Relaxed surfaces of Sc3ZrO (R3m)

Miller indices refer to the conventional cell with roughly a = 3.2 Å, c = 31.5 Å. A slab's termination, or an adsorbate's site, needn't be the most stable one. Unless it was free, the lattice is the bulk crystal's, which may come from another functional.

A (0001) slab (2 O, 6 Sc and 2 Zr atoms, net moment 1 μB), relaxed in r2SCAN with the first 5 atoms held:
10
Lattice="3.2169 0 0 -1.6085 2.7859 0 0 0 33.317" pbc="T T F"
Zr 0 0 12.703
Sc 0 1.857 15.249
Sc 1.608 0.929 18.068
O 0 1.857 19.293
Sc 0 0 20.544
Sc 0 1.857 7.483
O 0 0 8.722
Sc 1.608 0.929 9.984
Zr 0 1.857 23.293
Sc 1.608 0.929 25.765

A (01-18) slab (10 O, 30 Sc and 10 Zr atoms), relaxed in r2SCAN with the first 10 atoms held:
50
Lattice="3.2169 0 0 0 25.8357 0 0 0 24.218" pbc="T T F"
Sc 1.608 1.595 12.058
O 0 6.505 12.105
Sc 1.608 8.063 12.065
Zr 1.608 11.361 12.113
Sc 1.608 14.512 12.058
O 0 19.423 12.105
Sc 1.608 20.981 12.065
Zr 1.608 24.279 12.113
Sc 1.608 4.969 12.16
Sc 1.608 17.886 12.16
O 0 9.708 7.51
O 0 22.626 7.51
Sc 1.608 4.858 7.559
Sc 1.608 11.212 7.63
Sc 1.608 17.776 7.559
Sc 1.608 24.13 7.63
Zr 1.608 1.543 7.694
Sc 1.608 8.199 7.686
Zr 1.608 14.461 7.694
Sc 1.608 21.117 7.686
Sc 0 3.219 9.739
Sc 0 16.137 9.739
Zr 0 0.046 9.818
Sc 0 6.556 9.804
Sc 0 9.676 9.814
Zr 0 12.964 9.818
Sc 0 19.474 9.804
Sc 0 22.594 9.814
O 1.608 8.092 9.874
O 1.608 21.01 9.874
O 1.608 4.896 14.313
O 1.608 17.814 14.313
Sc 0 3.338 14.415
Sc 0 6.462 14.39
Sc 0 12.905 14.407
Sc 0 16.256 14.415
Sc 0 19.38 14.39
Sc 0 25.823 14.407
Zr 0 9.759 14.48
Zr 0 22.677 14.48
Sc 1.608 4.838 16.493
Zr 1.608 8.13 16.527
Sc 1.608 17.756 16.493
Zr 1.608 21.048 16.527
Sc 1.608 1.847 16.638
Sc 1.608 11.364 16.627
Sc 1.608 14.765 16.638
Sc 1.608 24.281 16.627
O 0 3.313 16.721
O 0 16.231 16.721

A (10-11) slab (8 O, 24 Sc and 8 Zr atoms), relaxed in r2SCAN with the first 16 atoms held:
40
Lattice="3.2169 0 0 0 21.217 0 0 0 25.3927" pbc="T T F"
Zr 0 4.446 10.962
Zr 1.608 15.054 10.962
O 0 0.483 11.31
O 1.608 11.092 11.31
Sc 1.608 7.063 11.664
Sc 0 17.672 11.664
Sc 0 9.952 12.342
Sc 1.608 20.561 12.342
Sc 0 1.892 13.05
Sc 1.608 12.501 13.05
Zr 1.608 4.69 13.737
Zr 0 15.298 13.737
O 1.608 0.727 14.085
O 0 11.336 14.085
Sc 0 7.307 14.439
Sc 1.608 17.916 14.439
Sc 0 1.386 7.653
Sc 1.608 11.994 7.653
Zr 1.608 4.101 8.365
Zr 0 14.71 8.365
O 1.608 0.171 8.557
O 0 10.78 8.557
Sc 0 6.746 8.939
Sc 1.608 17.354 8.939
Sc 1.608 9.711 9.56
Sc 0 20.319 9.56
Sc 1.608 1.684 10.265
Sc 0 12.293 10.265
Sc 1.608 10.14 15.116
Sc 0 20.749 15.116
Sc 1.608 2.101 15.813
Sc 0 12.709 15.813
Zr 0 4.945 16.338
Zr 1.608 15.553 16.338
O 0 0.967 16.854
O 1.608 11.576 16.854
Sc 1.608 7.594 17.189
Sc 0 18.203 17.189
Sc 0 10.454 17.749
Sc 1.608 21.062 17.749

A (01-15) slab (10 O, 30 Sc and 10 Zr atoms), relaxed in r2SCAN with the first 20 atoms held:
50
Lattice="3.2169 0 0 0 23.0857 0 0 0 27.1864" pbc="T T F"
Sc 1.608 9.696 11.33
Sc 0 21.239 11.33
O 0 8.177 11.677
O 1.608 19.72 11.677
Sc 1.608 6.681 12.035
Sc 0 18.224 12.035
Sc 1.608 3.354 12.601
Sc 0 14.896 12.601
Zr 1.608 0.275 13.277
Zr 0 11.818 13.277
Sc 0 8.575 13.881
Sc 1.608 20.118 13.881
O 1.608 7.056 14.228
O 0 18.599 14.228
Sc 0 5.56 14.585
Sc 1.608 17.103 14.585
Sc 0 2.233 15.152
Sc 1.608 13.776 15.152
Zr 1.608 10.698 15.828
Zr 0 22.241 15.828
Sc 1.608 5.448 7.676
Sc 0 16.991 7.676
Zr 1.608 2.447 8.363
Zr 0 13.99 8.363
Sc 0 10.835 8.912
Sc 1.608 22.378 8.912
O 1.608 9.339 9.133
O 0 20.882 9.133
Sc 0 7.841 9.428
Sc 1.608 19.384 9.428
Sc 0 4.483 10.059
Sc 1.608 16.026 10.059
Zr 0 1.398 10.734
Zr 1.608 12.941 10.734
Sc 1.608 7.482 16.451
Sc 0 19.025 16.451
O 0 5.927 16.708
O 1.608 17.47 16.708
Sc 1.608 4.391 17.178
Sc 0 15.934 17.178
Sc 1.608 1.165 17.715
Sc 0 12.708 17.715
Zr 0 9.539 18.186
Zr 1.608 21.081 18.186
Sc 0 6.363 18.84
Sc 1.608 17.906 18.84
O 1.608 4.963 19.438
O 0 16.506 19.438
Sc 0 3.53 19.628
Sc 1.608 15.073 19.628

A (0 1 -1 11) slab (12 O, 36 Sc and 12 Zr atoms, net moment 0.3 μB), relaxed in r2SCAN with the first 26 atoms held:
60
Lattice="3.2169 0 0 0 29.3957 0 0 0 28.3981" pbc="T T F"
O 1.608 10.822 11.69
O 0 25.52 11.69
Sc 0 12.367 11.892
Sc 1.608 27.065 11.892
Zr 1.608 0.92 12.452
Zr 0 15.618 12.452
Sc 1.608 4.042 12.886
Sc 0 18.74 12.886
Sc 1.608 7.359 13.509
Sc 0 22.057 13.509
O 0 8.886 13.693
O 1.608 23.584 13.693
Sc 1.608 10.431 13.895
Sc 0 25.129 13.895
Zr 1.608 13.682 14.455
Zr 0 28.38 14.455
Sc 0 2.106 14.889
Sc 1.608 16.803 14.889
Sc 0 5.423 15.512
Sc 1.608 20.121 15.512
O 1.608 6.95 15.696
O 0 21.647 15.696
Sc 0 8.495 15.898
Sc 1.608 23.192 15.898
Zr 0 11.746 16.458
Zr 1.608 26.444 16.458
Sc 1.608 27.952 7.64
O 0 0.057 7.661
Sc 1.608 1.518 8.03
Zr 1.608 4.69 8.54
Sc 1.608 7.987 8.929
Sc 0 25.924 9.45
Sc 1.608 11.246 9.553
O 0 12.765 9.639
O 1.608 27.428 9.735
Sc 0 29.027 9.927
Sc 1.608 14.241 10.005
Zr 0 2.905 10.436
Zr 1.608 17.424 10.593
Sc 0 6.021 10.824
Sc 1.608 20.693 11.003
Sc 0 9.298 11.429
Sc 1.608 23.956 11.505
Sc 1.608 0.156 16.938
Sc 0 14.891 16.86
Sc 0 18.281 17.443
Sc 1.608 3.438 17.498
O 0 4.999 17.627
O 1.608 19.707 17.785
Sc 0 21.266 17.806
Sc 1.608 6.527 17.944
Zr 0 24.522 18.243
Zr 1.608 9.749 18.497
Sc 1.608 12.806 18.917
Sc 0 27.645 18.86
Sc 0 1.628 19.436
O 1.608 3.046 19.778
Sc 0 4.586 19.771
Zr 0 7.787 20.312
Sc 0 10.776 20.838

A (01-12) slab (8 O, 24 Sc and 8 Zr atoms), relaxed in r2SCAN with the first 16 atoms held:
40
Lattice="3.2169 0 0 0 21.4595 0 0 0 25.9736" pbc="T T F"
O 1.608 10.243 10.942
O 1.608 20.973 10.942
Zr 1.608 3.431 11.63
Sc 0 8.875 11.644
Zr 1.608 14.161 11.63
Sc 0 19.605 11.644
Sc 1.608 0.424 12.988
Sc 0 5.778 12.986
Sc 1.608 11.154 12.988
Sc 0 16.507 12.986
O 0 9.761 13.686
O 0 20.491 13.686
Zr 0 2.949 14.374
Sc 1.608 8.393 14.388
Zr 0 13.678 14.374
Sc 1.608 19.123 14.388
Sc 1.608 1.261 7.642
Sc 1.608 11.991 7.642
O 0 10.575 8.118
O 0 21.305 8.118
Zr 0 3.781 9.008
Sc 1.608 9.374 8.975
Zr 0 14.511 9.008
Sc 1.608 20.104 8.975
Sc 0 0.935 10.199
Sc 0 11.665 10.199
Sc 1.608 6.284 10.255
Sc 1.608 17.014 10.255
Sc 1.608 5.351 15.708
Sc 0 10.653 15.731
Sc 1.608 16.081 15.708
Sc 0 21.382 15.731
O 1.608 9.257 16.447
O 1.608 19.986 16.447
Zr 1.608 2.606 16.981
Sc 0 7.936 17.041
Zr 1.608 13.336 16.981
Sc 0 18.666 17.041
Sc 0 4.971 18.286
Sc 0 15.7 18.286

A (10-14) slab (8 O, 24 Sc and 8 Zr atoms), relaxed in r2SCAN with the first 20 atoms held:
40
Lattice="3.2169 0 0 0 22.4032 0 0 0 24.226" pbc="T T F"
O 0 11.197 10.128
O 0 22.399 10.128
Zr 1.608 4.672 11.438
Sc 1.608 10.349 11.411
Zr 1.608 15.874 11.438
Sc 1.608 21.551 11.411
Sc 0 1.792 11.466
Sc 0 7.382 11.469
Sc 0 12.994 11.466
Sc 0 18.584 11.469
O 1.608 0.92 12.757
O 1.608 12.121 12.757
Sc 0 0.071 14.039
Sc 0 11.273 14.039
Sc 1.608 2.716 14.094
Zr 0 5.596 14.066
Sc 1.608 8.306 14.098
Sc 1.608 13.917 14.094
Zr 0 16.798 14.066
Sc 1.608 19.508 14.098
O 1.608 10.358 7.909
O 1.608 21.56 7.909
Sc 0 9.46 8.654
Sc 0 20.662 8.654
Sc 1.608 0.942 8.86
Sc 1.608 6.443 8.906
Sc 1.608 12.143 8.86
Sc 1.608 17.645 8.906
Zr 0 3.784 8.996
Zr 0 14.985 8.996
O 0 1.818 15.342
O 0 13.02 15.342
Zr 1.608 6.46 16.535
Zr 1.608 17.662 16.535
Sc 1.608 0.988 16.647
Sc 0 3.658 16.62
Sc 1.608 12.189 16.647
Sc 0 14.86 16.62
Sc 0 9.235 16.682
Sc 0 20.437 16.682

A (10-17) slab (10 O, 30 Sc and 10 Zr atoms), relaxed in r2SCAN with the first 16 atoms held:
50
Lattice="3.2169 0 0 0 24.8141 0 0 0 26.358" pbc="T T F"
Zr 1.608 7.763 11.102
Zr 0 20.17 11.102
Sc 0 4.954 11.739
Sc 1.608 17.361 11.739
Sc 1.608 2.358 12.246
Sc 0 14.765 12.246
Sc 1.608 11.878 12.932
Sc 0 24.285 12.932
O 1.608 4.375 13.186
O 0 16.782 13.186
Zr 0 9.223 13.475
Zr 1.608 21.63 13.475
Sc 1.608 6.414 14.112
Sc 0 18.821 14.112
Sc 0 3.818 14.619
Sc 1.608 16.225 14.619
Sc 0 12.091 7.611
Sc 1.608 24.498 7.611
Sc 1.608 9.104 8.217
Sc 0 21.511 8.217
O 1.608 1.434 8.693
O 0 13.841 8.693
Zr 0 6.39 8.889
Zr 1.608 18.797 8.889
Sc 1.608 3.442 9.362
Sc 0 15.849 9.362
Sc 0 0.826 9.951
Sc 1.608 13.233 9.951
Sc 0 10.392 10.554
Sc 1.608 22.799 10.554
O 0 2.877 10.778
O 1.608 15.285 10.778
Sc 1.608 0.987 15.374
Sc 0 13.394 15.374
O 0 5.842 15.604
O 1.608 18.25 15.604
Zr 1.608 10.739 15.813
Zr 0 23.146 15.813
Sc 0 7.958 16.348
Sc 1.608 20.365 16.348
Sc 1.608 5.364 17.054
Sc 0 17.771 17.054
Sc 0 2.422 17.729
O 1.608 7.367 17.656
Sc 1.608 14.83 17.729
O 0 19.774 17.656
Zr 0 11.916 18.12
Zr 1.608 24.323 18.12
Sc 1.608 9.172 18.681
Sc 0 21.579 18.681
